Relaxed structures: Co(0001) on La2SiO5(100) (X1 oxyorthosilicate structure)

The metal film is strained to fit the substrate, and the learned potential PET-MAD placed it. DFT then relaxed the substrate's upper half and the film's two nearest planes, with the rest of the film rigid.

The substrate's slab alone (16 La, 40 O and 8 Si atoms), relaxed in r2SCAN+rVV10:
64
Lattice="-7.4629 7.0313 0 -7.4629 -7.0313 0 0 0 25.9274" pbc="T T F"
O -7.01 -4.949 5.517
O -9.521 -3.655 5.5
O -11.643 -1.433 5.518
O -4.18 -1.433 5.518
O -9.131 -0.139 5.501
O -1.668 -0.139 5.501
O -7.01 2.082 5.517
O -9.521 3.376 5.5
La -4.406 -3.76 5.561
La -14.246 -0.244 5.561
La -6.784 -0.244 5.561
La -4.406 3.272 5.561
Si -8.054 -3.838 6.141
Si -10.599 -0.322 6.142
Si -3.137 -0.322 6.142
Si -8.054 3.193 6.141
O -7.038 -2.515 6.192
O -11.616 1.001 6.192
O -4.153 1.001 6.192
O -7.038 4.517 6.192
O -8.333 -4.089 7.773
O -4.633 -3.725 7.822
O -10.321 -0.572 7.774
O -2.858 -0.572 7.774
O -14.023 -0.21 7.823
O -6.56 -0.21 7.823
O -8.333 2.943 7.773
O -4.633 3.306 7.822
La -6.54 -2.526 8.697
La -12.117 0.99 8.697
La -4.654 0.99 8.697
La -6.54 4.506 8.697
La -10.256 -2.745 8.993
La -8.4 0.771 8.993
La -0.937 0.771 8.993
La -10.256 4.287 8.993
O -8.354 -1.576 9.84
O -10.302 1.939 9.839
O -2.839 1.939 9.839
O -8.354 5.455 9.84
O -6.592 -4.746 9.889
O -12.065 -1.23 9.888
O -4.602 -1.23 9.888
O -6.592 2.285 9.889
O -7.892 -6.292 11.488
Si -6.869 -4.974 11.528
O -10.765 -2.777 11.487
O -3.303 -2.777 11.487
Si -11.788 -1.459 11.527
Si -4.325 -1.459 11.527
O -7.892 0.739 11.488
Si -6.869 2.057 11.528
O -7.909 -3.852 12.134
La -8.129 -1.538 12.107
O -10.749 -0.337 12.134
O -3.286 -0.337 12.134
La -10.529 1.978 12.107
La -3.066 1.978 12.107
O -7.909 3.179 12.134
La -8.128 5.493 12.107
O -5.788 -1.633 12.178
O -12.87 1.883 12.179
O -5.407 1.883 12.179
O -5.788 5.398 12.178

The strained film alone (80 Co atoms), relaxed in r2SCAN+rVV10:
80
Lattice="-7.4629 7.0313 0 -7.4629 -7.0313 0 0 0 25.9274" pbc="T T F"
Co -5.69 -5.25 14.454
Co -7.929 -4.546 14.454
Co -10.168 -3.843 14.454
Co -3.824 -3.492 14.454
Co -6.063 -2.788 14.454
Co -8.302 -2.085 14.454
Co -1.958 -1.734 14.454
Co -10.541 -1.382 14.454
Co -4.197 -1.031 14.454
Co -12.78 -0.679 14.454
Co -6.436 -0.327 14.454
Co -0.093 0.024 14.454
Co -8.675 0.376 14.454
Co -2.332 0.727 14.454
Co -10.914 1.079 14.454
Co -4.57 1.43 14.454
Co -6.809 2.134 14.454
Co -9.048 2.837 14.454
Co -4.944 3.891 14.454
Co -7.182 4.595 14.454
Co -7.034 -5.716 16.39
Co -9.273 -5.013 16.39
Co -5.169 -3.958 16.39
Co -7.408 -3.255 16.39
Co -9.647 -2.552 16.39
Co -3.303 -2.2 16.39
Co -11.885 -1.849 16.39
Co -5.542 -1.497 16.39
Co -7.781 -0.794 16.39
Co -1.437 -0.443 16.39
Co -10.02 -0.091 16.39
Co -3.676 0.261 16.39
Co -12.258 0.612 16.39
Co -5.915 0.964 16.39
Co -8.154 1.667 16.39
Co -10.393 2.37 16.39
Co -4.049 2.722 16.39
Co -6.288 3.425 16.39
Co -8.527 4.128 16.39
Co -6.661 5.886 16.39
Co -5.687 -5.213 18.427
Co -7.926 -4.51 18.427
Co -10.165 -3.807 18.427
Co -3.821 -3.455 18.427
Co -6.06 -2.752 18.427
Co -8.299 -2.049 18.427
Co -1.956 -1.698 18.427
Co -10.538 -1.346 18.427
Co -4.194 -0.995 18.427
Co -12.777 -0.643 18.427
Co -6.433 -0.291 18.427
Co -0.09 0.06 18.427
Co -8.672 0.412 18.427
Co -2.329 0.763 18.427
Co -10.911 1.115 18.427
Co -4.568 1.466 18.427
Co -6.806 2.17 18.427
Co -9.045 2.873 18.427
Co -4.941 3.927 18.427
Co -7.18 4.631 18.427
Co -7.055 -5.565 20.431
Co -9.294 -4.862 20.431
Co -5.189 -3.807 20.431
Co -7.428 -3.104 20.431
Co -9.667 -2.401 20.431
Co -3.324 -2.049 20.431
Co -11.906 -1.698 20.431
Co -5.563 -1.346 20.431
Co -7.801 -0.643 20.431
Co -1.458 -0.291 20.431
Co -10.04 0.06 20.431
Co -3.697 0.412 20.431
Co -12.279 0.763 20.431
Co -5.936 1.115 20.431
Co -8.175 1.818 20.431
Co -10.413 2.521 20.431
Co -4.07 2.873 20.431
Co -6.309 3.576 20.431
Co -8.548 4.279 20.431
Co -6.682 6.037 20.431
